Relaxed structures from a DFT study of a vacancy of S in free-standing monolayer 1T-HfS2

They can include metastable forms and reference structures, such as a clean host or a free molecule. Learned potentials proposed many of the starting structures, and made any amorphous part.

A slab (Hf36S71), relaxed in HSE06:
107
Lattice="21.8967 0 0 -10.9484 18.9631 0 0 0 19" pbc="T T F"
S 1.889 1.016 7.967
S 20.01 1.017 7.965
S 3.653 4.216 8.045
S 18.244 4.217 8.043
S 0.001 4.288 7.965
S 10.949 16.852 8.044
S 5.499 1.054 8.106
S 16.398 1.055 8.102
S 7.301 4.215 8.137
S 14.595 4.215 8.135
S -1.838 7.396 8.104
S 1.838 7.395 8.104
S 5.476 7.376 8.136
S 16.421 7.377 8.136
S 9.124 13.693 8.135
S 12.774 13.693 8.136
S -7.287 16.835 8.106
S 7.288 16.834 8.102
S 9.128 1.054 8.159
S 12.767 1.054 8.158
S 10.948 4.213 8.159
S 9.125 7.375 8.157
S 12.771 7.376 8.157
S -3.652 10.54 8.159
S 0 10.544 8.154
S 3.652 10.539 8.158
S 7.298 10.535 8.158
S 10.949 10.533 8.157
S 14.599 10.536 8.159
S -5.471 13.691 8.16
S -1.824 13.696 8.172
S 1.824 13.696 8.17
S 5.472 13.691 8.157
S -3.643 16.852 8.155
S -0.001 16.855 8.171
S 3.642 16.852 8.152
Hf 0 0.057 9.353
Hf -1.777 3.133 9.351
Hf 1.775 3.133 9.353
Hf 3.637 0.007 9.493
Hf 18.259 0.007 9.488
Hf 5.449 3.155 9.532
Hf 16.446 3.156 9.529
Hf -3.632 6.303 9.531
Hf 0.001 6.308 9.49
Hf 3.634 6.303 9.531
Hf -9.131 15.826 9.532
Hf 9.131 15.827 9.53
Hf 7.291 0.001 9.58
Hf 10.948 0.002 9.599
Hf 14.606 0.001 9.577
Hf 9.116 3.16 9.588
Hf 12.78 3.16 9.587
Hf 7.29 6.315 9.575
Hf 10.949 6.32 9.592
Hf 14.607 6.316 9.574
Hf -5.471 9.476 9.588
Hf -1.821 9.475 9.579
Hf 1.822 9.475 9.578
Hf 5.471 9.476 9.587
Hf 9.122 9.482 9.592
Hf 12.774 9.483 9.592
Hf -7.302 12.648 9.588
Hf -3.651 12.641 9.601
Hf 0 12.64 9.603
Hf 3.651 12.641 9.598
Hf 7.302 12.648 9.586
Hf 10.948 12.653 9.574
Hf -5.479 15.809 9.58
Hf -1.827 15.804 9.604
Hf 1.827 15.804 9.602
Hf 5.479 15.809 9.577
S 3.538 2.124 10.902
S 18.358 2.123 10.899
S -1.783 5.163 10.9
S 1.783 5.163 10.901
S -9.194 17.998 10.903
S 9.193 17.997 10.9
S 7.259 2.116 10.998
S 10.949 2.115 11.023
S 14.638 2.115 10.995
S 5.442 5.25 10.978
S 16.455 5.249 10.976
S 9.113 5.267 11.018
S 12.784 5.267 11.017
S -3.637 8.389 10.997
S 0 8.384 10.981
S 3.637 8.39 10.997
S 7.293 8.419 11.017
S 10.948 8.428 11.025
S 14.604 8.419 11.017
S -5.481 11.584 11.024
S -1.826 11.574 11.026
S 1.827 11.575 11.025
S 5.481 11.585 11.022
S 9.128 11.599 11.017
S 12.768 11.598 11.018
S 0.001 14.749 11.035
S -7.326 14.779 10.998
S -3.662 14.754 11.027
S 3.663 14.755 11.024
S 7.326 14.779 10.995
S 10.948 14.786 10.977
S -5.512 17.932 10.984
S -1.835 17.918 11.027
S 1.837 17.918 11.025
S 5.512 17.932 10.98

A slab (Hf36S71, charge -1, net moment 1 μB), relaxed in r2SCAN+rVV10:
107
Lattice="21.7999 0 0 -10.8999 18.8793 0 0 0 19" pbc="T T F"
S 3.804 4.291 7.925
S 18.001 4.29 7.927
S 10.901 16.585 7.929
S 1.764 1.078 8.061
S 5.478 1.055 8.078
S 9.096 1.057 8.139
S 12.708 1.056 8.134
S 16.325 1.057 8.085
S 20.039 1.078 8.06
S 0.001 4.131 8.06
S 7.309 4.216 8.132
S 10.901 4.206 8.139
S 14.495 4.215 8.13
S -1.836 7.36 8.078
S 1.84 7.36 8.077
S 5.491 7.364 8.131
S 16.312 7.364 8.122
S -3.645 10.492 8.135
S 0.002 10.495 8.111
S 3.65 10.491 8.14
S 7.279 10.48 8.141
S 14.522 10.481 8.137
S -5.451 13.62 8.137
S -1.814 13.634 8.133
S 1.819 13.634 8.141
S 5.455 13.619 8.137
S 9.085 13.588 8.134
S 12.718 13.587 8.127
S -7.258 16.751 8.084
S -3.625 16.775 8.112
S 0.003 16.779 8.142
S 3.628 16.774 8.114
S 7.263 16.75 8.088
S 9.095 7.347 8.162
S 12.706 7.348 8.164
S 10.901 10.475 8.168
Hf 2.087 3.301 9.198
Hf 19.719 3.304 9.202
Hf 10.906 18.567 9.203
Hf 0.003 6.304 9.474
Hf -3.682 6.385 9.549
Hf -1.812 9.453 9.541
Hf 1.817 9.452 9.544
Hf -5.433 15.726 9.545
Hf 5.439 15.724 9.549
Hf -7.253 18.873 9.478
Hf -3.62 18.87 9.545
Hf 3.623 18.87 9.546
Hf 7.258 18.872 9.477
Hf 5.554 3.144 9.554
Hf 16.25 3.146 9.554
Hf 9.112 3.15 9.591
Hf 12.69 3.151 9.59
Hf 7.292 6.305 9.604
Hf 10.901 6.302 9.617
Hf 14.512 6.307 9.6
Hf 3.686 6.381 9.554
Hf 9.093 9.433 9.62
Hf 12.711 9.434 9.617
Hf -5.465 9.463 9.586
Hf 5.47 9.459 9.592
Hf -7.252 12.559 9.589
Hf -3.624 12.589 9.577
Hf 0.002 12.589 9.579
Hf 3.629 12.586 9.582
Hf 7.259 12.557 9.593
Hf 10.904 12.557 9.606
Hf -9.026 15.641 9.554
Hf 9.034 15.641 9.558
Hf -1.811 15.729 9.58
Hf 1.814 15.728 9.581
Hf 0.001 18.871 9.58
S 3.554 2.149 10.848
S 18.252 2.147 10.849
S 1.822 5.147 10.848
S 9.171 17.877 10.849
S -1.817 5.149 10.851
S -9.164 17.877 10.854
S 7.259 2.09 11.028
S 10.904 2.086 11.034
S 14.55 2.09 11.028
S 5.443 5.238 10.995
S 9.085 5.236 11.046
S 12.724 5.236 11.048
S 16.364 5.24 10.986
S 0.002 8.338 10.961
S -3.615 8.385 11.023
S 3.624 8.384 11.028
S 7.262 8.393 11.047
S 14.546 8.393 11.042
S -5.435 11.542 11.038
S -1.809 11.521 11.011
S 1.815 11.521 11.019
S 5.443 11.542 11.036
S 12.728 11.542 11.046
S -7.26 14.699 11.029
S -3.64 14.693 11.012
S 0.005 14.684 11.028
S 3.647 14.694 11.013
S 7.269 14.698 11.032
S 10.904 14.696 10.991
S -1.828 17.834 11.019
S 1.835 17.834 11.013
S -5.492 17.856 10.965
S 5.499 17.857 10.969
S 10.905 8.39 11.075
S 9.081 11.543 11.052

A slab (Hf36S71, charge -2), relaxed in r2SCAN+rVV10:
107
Lattice="21.7999 0 0 -10.8999 18.8793 0 0 0 19" pbc="T T F"
S 3.803 4.29 7.922
S 18.002 4.29 7.926
S 10.903 16.588 7.924
S 1.765 1.079 8.049
S 5.481 1.057 8.07
S 9.097 1.059 8.132
S 12.709 1.058 8.131
S 16.324 1.058 8.076
S 20.039 1.079 8.051
S 0.002 4.132 8.051
S 7.31 4.217 8.125
S 10.903 4.209 8.141
S 14.496 4.217 8.127
S -1.837 7.361 8.075
S 1.841 7.361 8.072
S 5.493 7.365 8.125
S 16.312 7.364 8.125
S -3.646 10.49 8.133
S 0.002 10.496 8.111
S 3.651 10.491 8.133
S 7.282 10.48 8.141
S 14.523 10.479 8.141
S -5.452 13.619 8.132
S -1.814 13.633 8.13
S 1.819 13.634 8.133
S 5.457 13.619 8.131
S 9.085 13.587 8.126
S 12.719 13.587 8.123
S -7.258 16.75 8.073
S -3.624 16.776 8.109
S 0.003 16.78 8.132
S 3.628 16.776 8.112
S 7.263 16.751 8.075
S 9.098 7.347 8.162
S 12.708 7.347 8.164
S 10.903 10.473 8.164
Hf 2.086 3.299 9.198
Hf 19.72 3.301 9.201
Hf 10.904 18.57 9.199
Hf 5.555 3.145 9.549
Hf 0.004 6.307 9.471
Hf 3.688 6.38 9.549
Hf -1.813 9.453 9.543
Hf 1.819 9.452 9.543
Hf -9.028 15.642 9.55
Hf -5.434 15.726 9.542
Hf 5.44 15.724 9.544
Hf -7.251 18.871 9.47
Hf -3.619 18.87 9.541
Hf 3.623 18.87 9.544
Hf 7.257 18.87 9.472
Hf 9.113 3.149 9.59
Hf 12.69 3.149 9.591
Hf 16.249 3.146 9.552
Hf 7.293 6.305 9.604
Hf 10.902 6.301 9.621
Hf 14.511 6.306 9.604
Hf -3.682 6.382 9.551
Hf 9.094 9.434 9.622
Hf 12.711 9.434 9.621
Hf -5.465 9.462 9.591
Hf 5.47 9.46 9.591
Hf -7.253 12.56 9.59
Hf -3.624 12.589 9.578
Hf 0.002 12.59 9.578
Hf 3.63 12.588 9.58
Hf 7.259 12.558 9.592
Hf 10.903 12.557 9.604
Hf 9.036 15.642 9.551
Hf -1.811 15.729 9.577
Hf 1.814 15.729 9.579
Hf 0.002 18.871 9.578
S 3.552 2.145 10.847
S 18.254 2.145 10.849
S 1.82 5.146 10.847
S -9.164 17.879 10.849
S 9.17 17.878 10.848
S -1.813 5.146 10.851
S 7.257 2.088 11.025
S 10.902 2.084 11.039
S 14.55 2.088 11.027
S 5.441 5.236 10.995
S 16.365 5.236 10.993
S 0.003 8.337 10.965
S -3.615 8.383 11.027
S 3.623 8.382 11.026
S -5.436 11.543 11.042
S -1.809 11.522 11.016
S 1.815 11.521 11.019
S 5.442 11.542 11.04
S -7.261 14.699 11.026
S -3.641 14.695 11.016
S 0.003 14.683 11.026
S 3.647 14.694 11.017
S 7.27 14.699 11.027
S 10.903 14.697 10.994
S -1.829 17.833 11.017
S 1.835 17.833 11.016
S -5.492 17.856 10.963
S 5.499 17.856 10.967
S 9.084 5.233 11.051
S 12.722 5.234 11.054
S 7.26 8.392 11.052
S 10.904 8.39 11.078
S 14.546 8.392 11.052
S 9.08 11.543 11.054
S 12.727 11.543 11.051

A slab (Hf36S71, charge +1, net moment 1 μB), relaxed in HSE06:
107
Lattice="21.8967 0 0 -10.9484 18.9631 0 0 0 19" pbc="T T F"
S 1.836 1.047 7.941
S 20.064 1.047 7.941
S 0.001 4.225 7.94
S 3.753 4.272 7.981
S 18.149 4.272 7.98
S 10.95 16.74 7.984
S 5.506 1.067 8.077
S 9.134 1.065 8.142
S 12.763 1.066 8.139
S 16.392 1.068 8.072
S 7.32 4.228 8.142
S 14.578 4.229 8.139
S -1.852 7.395 8.074
S 1.854 7.394 8.075
S 5.498 7.385 8.142
S 16.401 7.386 8.141
S -3.665 10.538 8.143
S 0 10.546 8.12
S 3.666 10.537 8.141
S -5.479 13.681 8.144
S -1.826 13.695 8.146
S 1.826 13.694 8.144
S 5.481 13.68 8.14
S 9.127 13.67 8.141
S 12.772 13.671 8.143
S -7.295 16.821 8.077
S 3.64 16.85 8.117
S 7.297 16.821 8.073
S -3.64 16.85 8.122
S 0 16.857 8.144
S 10.948 4.228 8.166
S 9.132 7.379 8.185
S 12.765 7.38 8.184
S 7.312 10.527 8.167
S 10.949 10.525 8.185
S 14.586 10.528 8.168
Hf 1.944 3.229 9.201
Hf 19.955 3.228 9.204
Hf 10.949 18.828 9.206
Hf 3.652 -0.001 9.444
Hf 18.246 -0.001 9.44
Hf 0.001 6.323 9.442
Hf 5.512 3.152 9.545
Hf 16.386 3.152 9.54
Hf -3.659 6.357 9.542
Hf 3.661 6.357 9.544
Hf -1.818 9.487 9.539
Hf 1.82 9.487 9.539
Hf -9.097 15.775 9.546
Hf -5.466 15.804 9.542
Hf 5.467 15.804 9.536
Hf 9.098 15.775 9.543
Hf -3.646 18.955 9.541
Hf 3.648 18.955 9.536
Hf 9.134 3.161 9.589
Hf 12.764 3.162 9.587
Hf 7.305 6.324 9.602
Hf 10.949 6.324 9.625
Hf 14.593 6.324 9.6
Hf -5.479 9.489 9.589
Hf 5.481 9.489 9.589
Hf 9.127 9.48 9.626
Hf 12.771 9.48 9.626
Hf -7.295 12.633 9.591
Hf -3.646 12.643 9.579
Hf 0.001 12.645 9.576
Hf 3.647 12.644 9.576
Hf 7.296 12.633 9.588
Hf 10.949 12.636 9.602
Hf -1.821 15.801 9.577
Hf 1.823 15.801 9.574
Hf 0.001 18.96 9.576
S 3.529 2.135 10.832
S 18.366 2.133 10.83
S -1.787 5.15 10.831
S 1.789 5.149 10.831
S -9.206 18 10.834
S 9.206 17.999 10.832
S 0.001 8.371 10.94
S -5.522 17.938 10.942
S 5.523 17.938 10.937
S 7.27 2.097 10.994
S 10.95 2.101 11.02
S 14.629 2.097 10.99
S 5.44 5.248 10.982
S 16.458 5.247 10.978
S 9.114 5.256 11.038
S 12.785 5.256 11.037
S -3.625 8.406 10.993
S 3.626 8.407 10.993
S 7.285 8.424 11.038
S 14.613 8.423 11.038
S -5.469 11.59 11.023
S -1.82 11.571 10.999
S 1.823 11.571 10.998
S 5.47 11.592 11.02
S 9.12 11.603 11.038
S 12.777 11.603 11.039
S 0.002 14.749 11.01
S -7.305 14.78 10.996
S -3.661 14.76 11
S 3.664 14.761 10.996
S 7.305 14.78 10.992
S 10.948 14.789 10.982
S -1.84 17.915 10.999
S 1.843 17.915 10.996
S 10.949 8.428 11.06

A slab (Hf36S71, charge +2), relaxed in rev-vdW-DF2:
107
Lattice="21.7761 0 0 -10.888 18.8586 0 0 0 19" pbc="T T F"
S 3.817 4.3 7.9
S 17.957 4.3 7.901
S 10.887 16.547 7.902
S 1.767 1.074 7.994
S 5.475 1.07 8.046
S 16.3 1.07 8.047
S 20.008 1.074 7.995
S -0.001 4.135 7.994
S -1.851 7.349 8.047
S 1.849 7.349 8.046
S -7.264 16.724 8.047
S 7.263 16.724 8.047
S 9.084 1.07 8.106
S 12.691 1.07 8.107
S 7.298 4.22 8.123
S 14.477 4.22 8.124
S 5.488 7.353 8.123
S 16.286 7.353 8.124
S -3.655 10.475 8.107
S -0.001 10.485 8.07
S 3.654 10.475 8.106
S 7.281 10.463 8.15
S -5.459 13.599 8.106
S -1.818 13.618 8.092
S 1.816 13.618 8.092
S 5.457 13.599 8.106
S 9.078 13.572 8.123
S 12.696 13.572 8.124
S -3.623 16.758 8.069
S -0.001 16.765 8.092
S 3.621 16.759 8.07
S 10.888 4.217 8.151
S 9.089 7.343 8.183
S 12.687 7.343 8.184
S 10.888 10.459 8.183
S 14.494 10.463 8.151
Hf 2.08 3.296 9.136
Hf 19.694 3.296 9.137
Hf 10.888 18.552 9.14
Hf -0.001 6.296 9.42
Hf -7.251 18.853 9.421
Hf 7.25 18.853 9.421
Hf 5.545 3.136 9.549
Hf 16.229 3.136 9.55
Hf 3.674 6.377 9.549
Hf -1.806 9.446 9.508
Hf 1.804 9.446 9.508
Hf -3.621 12.577 9.546
Hf -0.001 12.579 9.541
Hf 3.619 12.577 9.545
Hf -5.425 15.715 9.508
Hf -1.809 15.711 9.54
Hf 1.807 15.711 9.541
Hf 5.424 15.714 9.508
Hf -3.619 18.841 9.508
Hf -0.001 18.847 9.545
Hf 3.618 18.84 9.509
Hf 9.101 3.143 9.586
Hf 12.673 3.142 9.586
Hf 7.28 6.299 9.623
Hf 10.887 6.294 9.648
Hf 14.494 6.299 9.625
Hf -3.676 6.377 9.55
Hf 9.08 9.424 9.647
Hf 12.694 9.424 9.648
Hf -5.459 9.453 9.587
Hf 5.457 9.453 9.585
Hf -7.245 12.547 9.586
Hf 7.244 12.547 9.585
Hf 10.887 12.545 9.624
Hf -9.018 15.63 9.55
Hf 9.017 15.63 9.55
S 3.527 2.147 10.816
S 18.247 2.147 10.816
S -1.809 5.124 10.816
S 1.808 5.124 10.815
S -9.169 17.872 10.818
S 9.167 17.872 10.818
S 0 8.324 10.931
S -5.494 17.839 10.931
S 5.493 17.839 10.932
S 7.244 2.072 11.007
S 10.887 2.074 11.031
S 14.53 2.071 11.008
S 5.416 5.222 10.994
S 16.359 5.222 10.995
S -3.603 8.381 11.008
S 3.602 8.381 11.006
S -5.427 11.535 11.032
S -1.808 11.511 10.984
S 1.807 11.511 10.984
S 5.426 11.534 11.031
S -7.246 14.691 11.007
S -3.638 14.681 10.984
S -0.001 14.667 10.992
S 3.637 14.681 10.984
S 7.245 14.691 11.007
S 10.887 14.699 10.995
S -1.831 17.81 10.983
S 1.829 17.81 10.984
S 9.066 5.218 11.067
S 12.708 5.218 11.067
S 7.237 8.385 11.066
S 10.887 8.381 11.1
S 14.537 8.386 11.067
S 9.059 11.54 11.067
S 12.716 11.54 11.067

A slab (Hf36S71, charge +1, net moment 1 μB), relaxed in rev-vdW-DF2:
107
Lattice="21.7761 0 0 -10.888 18.8586 0 0 0 19" pbc="T T F"
S 3.809 4.296 7.91
S 17.964 4.297 7.909
S 10.888 16.554 7.908
S 1.766 1.077 8.023
S 20.01 1.077 8.022
S 0 4.135 8.024
S 5.472 1.065 8.061
S 9.083 1.065 8.115
S 12.691 1.065 8.115
S 16.303 1.065 8.06
S 7.296 4.216 8.122
S 10.887 4.211 8.134
S 14.478 4.217 8.122
S -1.844 7.351 8.062
S 1.843 7.351 8.062
S 5.484 7.355 8.122
S 16.29 7.356 8.123
S -3.65 10.478 8.117
S -0.001 10.485 8.081
S 3.648 10.478 8.115
S 7.275 10.467 8.134
S 14.5 10.468 8.136
S -5.453 13.603 8.117
S -1.817 13.62 8.108
S 1.815 13.619 8.106
S 5.452 13.603 8.114
S 9.076 13.574 8.121
S 12.7 13.574 8.122
S -7.259 16.73 8.061
S 7.258 16.73 8.059
S -3.623 16.759 8.081
S -0.001 16.765 8.106
S 3.621 16.76 8.079
S 9.085 7.342 8.167
S 12.69 7.342 8.167
S 10.888 10.463 8.167
Hf 2.082 3.298 9.169
Hf 19.692 3.299 9.166
Hf 10.888 18.549 9.166
Hf 0 6.297 9.45
Hf -7.25 18.854 9.449
Hf 7.249 18.853 9.447
Hf -1.809 9.446 9.525
Hf 1.807 9.445 9.524
Hf -5.427 15.714 9.525
Hf 5.426 15.713 9.522
Hf -3.619 18.845 9.524
Hf 3.618 18.845 9.523
Hf 5.548 3.138 9.556
Hf 9.102 3.147 9.586
Hf 12.672 3.147 9.586
Hf 16.226 3.138 9.556
Hf 7.282 6.3 9.613
Hf 10.887 6.297 9.629
Hf 14.494 6.3 9.614
Hf -3.678 6.38 9.557
Hf 3.677 6.379 9.557
Hf 9.081 9.425 9.629
Hf 12.693 9.424 9.63
Hf 5.46 9.453 9.586
Hf 16.314 9.453 9.588
Hf 7.246 12.545 9.585
Hf 10.888 12.545 9.613
Hf 14.529 12.546 9.587
Hf -3.622 12.577 9.56
Hf -0.001 12.579 9.557
Hf 3.621 12.577 9.557
Hf -9.016 15.627 9.556
Hf 9.017 15.627 9.555
Hf -1.809 15.712 9.557
Hf 1.808 15.712 9.555
Hf -0.001 18.85 9.557
S 3.537 2.147 10.84
S 18.238 2.148 10.837
S -1.815 5.133 10.838
S 1.813 5.134 10.84
S -9.165 17.865 10.838
S 9.164 17.865 10.837
S 5.49 17.838 10.95
S 7.247 2.078 11.025
S 10.887 2.079 11.035
S 14.528 2.078 11.023
S 5.426 5.229 10.999
S 16.349 5.228 10.998
S 0 8.329 10.953
S -3.609 8.381 11.025
S 3.609 8.382 11.025
S -5.43 11.534 11.037
S -1.809 11.512 11
S 1.809 11.512 10.999
S 5.429 11.534 11.034
S -7.25 14.687 11.025
S -3.638 14.68 11
S 0 14.669 11.013
S 3.637 14.68 10.998
S 7.248 14.686 11.023
S 10.887 14.689 10.998
S -5.491 17.838 10.952
S -1.829 17.813 10.999
S 1.829 17.813 10.998
S 9.069 5.225 11.059
S 12.706 5.225 11.059
S 7.244 8.386 11.059
S 10.887 8.382 11.092
S 14.53 8.386 11.06
S 9.062 11.535 11.059
S 12.712 11.535 11.06

A slab (Hf36S71), relaxed in rev-vdW-DF2:
107
Lattice="21.7761 0 0 -10.888 18.8586 0 0 0 19" pbc="T T F"
S 3.81 4.296 7.901
S 17.964 4.296 7.898
S 10.887 16.554 7.9
S 1.766 1.076 8.023
S 20.009 1.076 8.022
S 0 4.136 8.023
S 5.473 1.062 8.058
S 9.084 1.064 8.116
S 12.691 1.063 8.116
S 16.302 1.061 8.058
S 7.3 4.218 8.119
S 10.887 4.21 8.125
S 14.475 4.218 8.118
S -1.841 7.354 8.058
S 1.841 7.354 8.059
S 5.487 7.357 8.12
S 16.287 7.357 8.117
S -3.649 10.479 8.115
S 0 10.485 8.077
S 3.648 10.48 8.118
S 7.274 10.468 8.127
S 14.5 10.468 8.124
S -5.452 13.603 8.115
S -1.817 13.619 8.108
S 1.817 13.619 8.11
S 5.451 13.603 8.118
S 9.075 13.571 8.12
S 12.699 13.571 8.119
S -7.256 16.731 8.058
S 7.254 16.731 8.06
S -3.623 16.76 8.076
S 0 16.766 8.108
S 3.622 16.759 8.078
S 9.085 7.342 8.165
S 12.689 7.342 8.164
S 10.887 10.463 8.165
Hf 2.086 3.3 9.169
Hf 19.689 3.301 9.166
Hf 10.888 18.545 9.167
Hf 16.224 3.139 9.549
Hf -0.001 6.297 9.453
Hf -3.68 6.381 9.549
Hf -1.811 9.445 9.527
Hf 1.81 9.445 9.528
Hf -5.43 15.712 9.526
Hf 5.429 15.712 9.529
Hf -3.619 18.848 9.526
Hf 3.618 18.848 9.527
Hf -7.25 18.853 9.452
Hf 7.249 18.854 9.453
Hf 5.55 3.139 9.551
Hf 9.103 3.149 9.586
Hf 12.672 3.149 9.586
Hf 7.282 6.3 9.611
Hf 10.887 6.297 9.628
Hf 14.493 6.3 9.609
Hf 3.678 6.381 9.552
Hf 9.082 9.424 9.629
Hf 12.693 9.424 9.628
Hf 5.463 9.453 9.589
Hf 16.312 9.453 9.585
Hf 7.248 12.544 9.589
Hf 10.887 12.545 9.611
Hf 14.527 12.544 9.586
Hf -3.624 12.576 9.56
Hf -0.001 12.579 9.558
Hf 3.623 12.576 9.563
Hf -9.017 15.625 9.55
Hf 9.016 15.625 9.552
Hf -1.81 15.713 9.557
Hf 1.809 15.713 9.558
Hf -0.001 18.852 9.561
S 3.541 2.146 10.838
S 18.235 2.147 10.837
S -1.816 5.136 10.836
S 1.813 5.137 10.838
S -9.163 17.862 10.837
S 9.162 17.863 10.837
S 7.246 2.08 11.033
S 10.888 2.078 11.036
S 14.53 2.081 11.033
S 5.428 5.23 10.996
S 16.347 5.23 10.994
S -0.001 8.328 10.956
S -3.611 8.378 11.032
S 3.609 8.378 11.035
S -5.429 11.534 11.036
S -1.81 11.512 11.002
S 1.808 11.512 11.004
S 5.428 11.534 11.039
S -7.252 14.687 11.032
S -3.638 14.68 11.002
S -0.001 14.668 11.021
S 3.637 14.68 11.004
S 7.251 14.687 11.035
S 10.888 14.686 10.996
S -5.491 17.838 10.954
S -1.829 17.813 11.002
S 1.828 17.813 11.003
S 5.49 17.839 10.956
S 9.069 5.226 11.06
S 12.707 5.226 11.06
S 7.245 8.384 11.062
S 10.888 8.382 11.102
S 14.531 8.385 11.059
S 9.064 11.535 11.062
S 12.712 11.535 11.06
